Relaxed structures from a DFT study of Ru on Al's site in AlN (P63mc)

They can include metastable forms, forms that only their symmetry keeps from distorting, and reference structures, such as a clean host or a free molecule. Many lattices were held, and may come from another functional. Learned potentials proposed many of the starting structures, and made any amorphous part.

A supercell with the defect (79 Al, 80 N and 1 Ru atoms, charge +1), relaxed in r2SCAN:
160
Lattice="-12.4285 0 0 6.2142 -5.3817 9.9579 -1.5536 13.4542 0" pbc="T T T"
Al -12.47 1.835 0.021
Al -9.28 1.834 0.021
Al -6.206 1.799 0.002
Al -3.115 1.801 0.002
Al -10.875 4.491 0.002
Al -7.76 4.494 0.005
Al -4.662 4.486 0.006
Al -1.56 4.493 0.002
Al -12.429 7.167 0.001
Al -9.314 7.166 0.004
Al -6.213 7.175 0.007
Al -3.114 7.166 0.005
Al -10.862 9.811 0.022
Al -1.567 9.811 0.021
Al -7.762 9.861 0.005
Al -4.666 9.861 0.005
Al -9.269 12.574 0.022
Al -6.214 12.559 0.002
Al -3.16 12.575 0.022
N -10.875 -0.897 1.877
N -7.763 -0.895 1.903
N -4.66 -0.897 1.899
N -1.558 -0.895 1.902
N -9.317 1.797 1.902
N -6.214 1.792 1.899
N -3.107 1.793 1.899
N -0.005 1.798 1.902
N -10.875 4.484 1.899
N -7.767 4.486 1.906
N -4.66 4.485 1.907
N -1.554 4.485 1.899
N -9.318 7.173 1.906
N -6.214 7.175 1.91
N -3.11 7.173 1.906
N 0 7.176 1.899
N -10.874 9.86 1.903
N -7.766 9.866 1.906
N -4.662 9.866 1.906
N -1.554 9.861 1.902
Al -10.875 0.912 2.482
Al -7.763 0.9 2.499
Al -4.66 0.898 2.493
Al -1.558 0.901 2.499
Al -9.322 3.594 2.495
Al -6.213 3.586 2.491
Al -3.106 3.587 2.491
Al -0.001 3.595 2.496
Al -10.876 6.277 2.49
Al -7.765 6.279 2.499
Al -4.662 6.277 2.499
Al -1.553 6.277 2.491
Al -9.317 8.965 2.495
Al -6.214 8.967 2.499
Al -3.112 8.965 2.495
Al 0 8.964 2.499
Al -10.863 11.653 2.483
Al -7.762 11.659 2.496
Al -4.666 11.659 2.496
Al -1.566 11.653 2.483
N -9.326 -1.79 4.378
N -6.215 -1.79 4.391
N -3.106 -1.791 4.391
N 0.005 -1.79 4.378
N -7.768 0.898 4.392
N -4.66 0.897 4.391
N -1.553 0.898 4.391
N 1.553 0.892 4.377
N -9.324 3.586 4.391
N -6.214 3.584 4.39
N -3.104 3.586 4.389
N 0.001 3.587 4.392
N -7.766 6.28 4.411
N -4.663 6.28 4.411
N -1.552 6.277 4.389
N 1.552 6.277 4.388
N -9.324 8.972 4.39
N -6.214 8.967 4.41
N -3.104 8.973 4.391
N 0 8.97 4.392
Al -7.771 -0.895 4.978
Al -4.66 -0.894 4.981
Al -1.55 -0.894 4.978
Al 1.553 -0.896 4.982
Al -9.324 1.791 4.978
Al -6.213 1.791 4.982
Al -3.106 1.792 4.981
Al 0.001 1.793 4.979
Al -7.769 4.474 4.974
Al -4.659 4.474 4.973
Al -1.552 4.483 4.98
Al 1.552 4.484 4.981
Al -9.331 7.179 4.973
Al -6.214 7.175 4.989
Al -3.098 7.179 4.973
Al 0 7.175 4.979
Al -7.775 9.873 4.974
Al -4.653 9.873 4.975
Al -1.55 9.87 4.978
Al 1.55 9.87 4.978
N -6.224 -3.58 6.873
N -3.097 -3.58 6.873
N 0.001 -3.584 6.878
N 3.105 -3.584 6.878
N -7.773 -0.896 6.876
N -4.66 -0.898 6.881
N -1.548 -0.896 6.877
N 1.553 -0.897 6.878
N -6.215 1.79 6.882
N -3.105 1.789 6.88
N 0.003 1.793 6.877
N 3.103 1.79 6.877
N -7.77 4.471 6.874
N -4.659 4.471 6.873
N -1.553 4.483 6.881
N 1.553 4.484 6.881
N -9.333 7.181 6.872
N -6.214 7.175 6.949
N -3.096 7.181 6.873
N 0 7.177 6.878
Al -7.802 6.259 7.418
Al -4.627 6.258 7.418
Al -6.214 9.009 7.42
Al -6.219 -1.784 7.464
Al -3.102 -1.784 7.465
Al 0.002 -1.792 7.471
Al 3.105 -1.791 7.47
Al -7.772 0.897 7.467
Al -4.659 0.897 7.469
Al -1.549 0.897 7.468
Al 1.551 0.895 7.472
Al -6.214 3.58 7.465
Al -3.1 3.578 7.466
Al 0 3.584 7.47
Al 3.1 3.578 7.466
Al -1.546 6.276 7.464
Al 1.546 6.277 7.465
Al -3.101 8.973 7.464
Al 0 8.971 7.465
Al 3.101 8.974 7.463
N -4.661 -4.383 9.338
N -7.855 6.228 9.337
N -4.574 6.229 9.338
N -1.554 -4.485 9.368
N 1.554 -4.486 9.367
N 4.66 -4.484 9.368
N -6.218 -1.781 9.364
N -3.102 -1.781 9.367
N 0 -1.793 9.372
N 3.106 -1.792 9.37
N -4.659 0.9 9.37
N -1.549 0.898 9.37
N 1.551 0.895 9.372
N 4.657 0.901 9.368
N -6.214 3.589 9.369
N -3.098 3.579 9.369
N 0 3.585 9.371
N 3.098 3.579 9.368
N -1.545 6.273 9.366
N 1.545 6.274 9.366
Ru -6.215 7.175 9.784
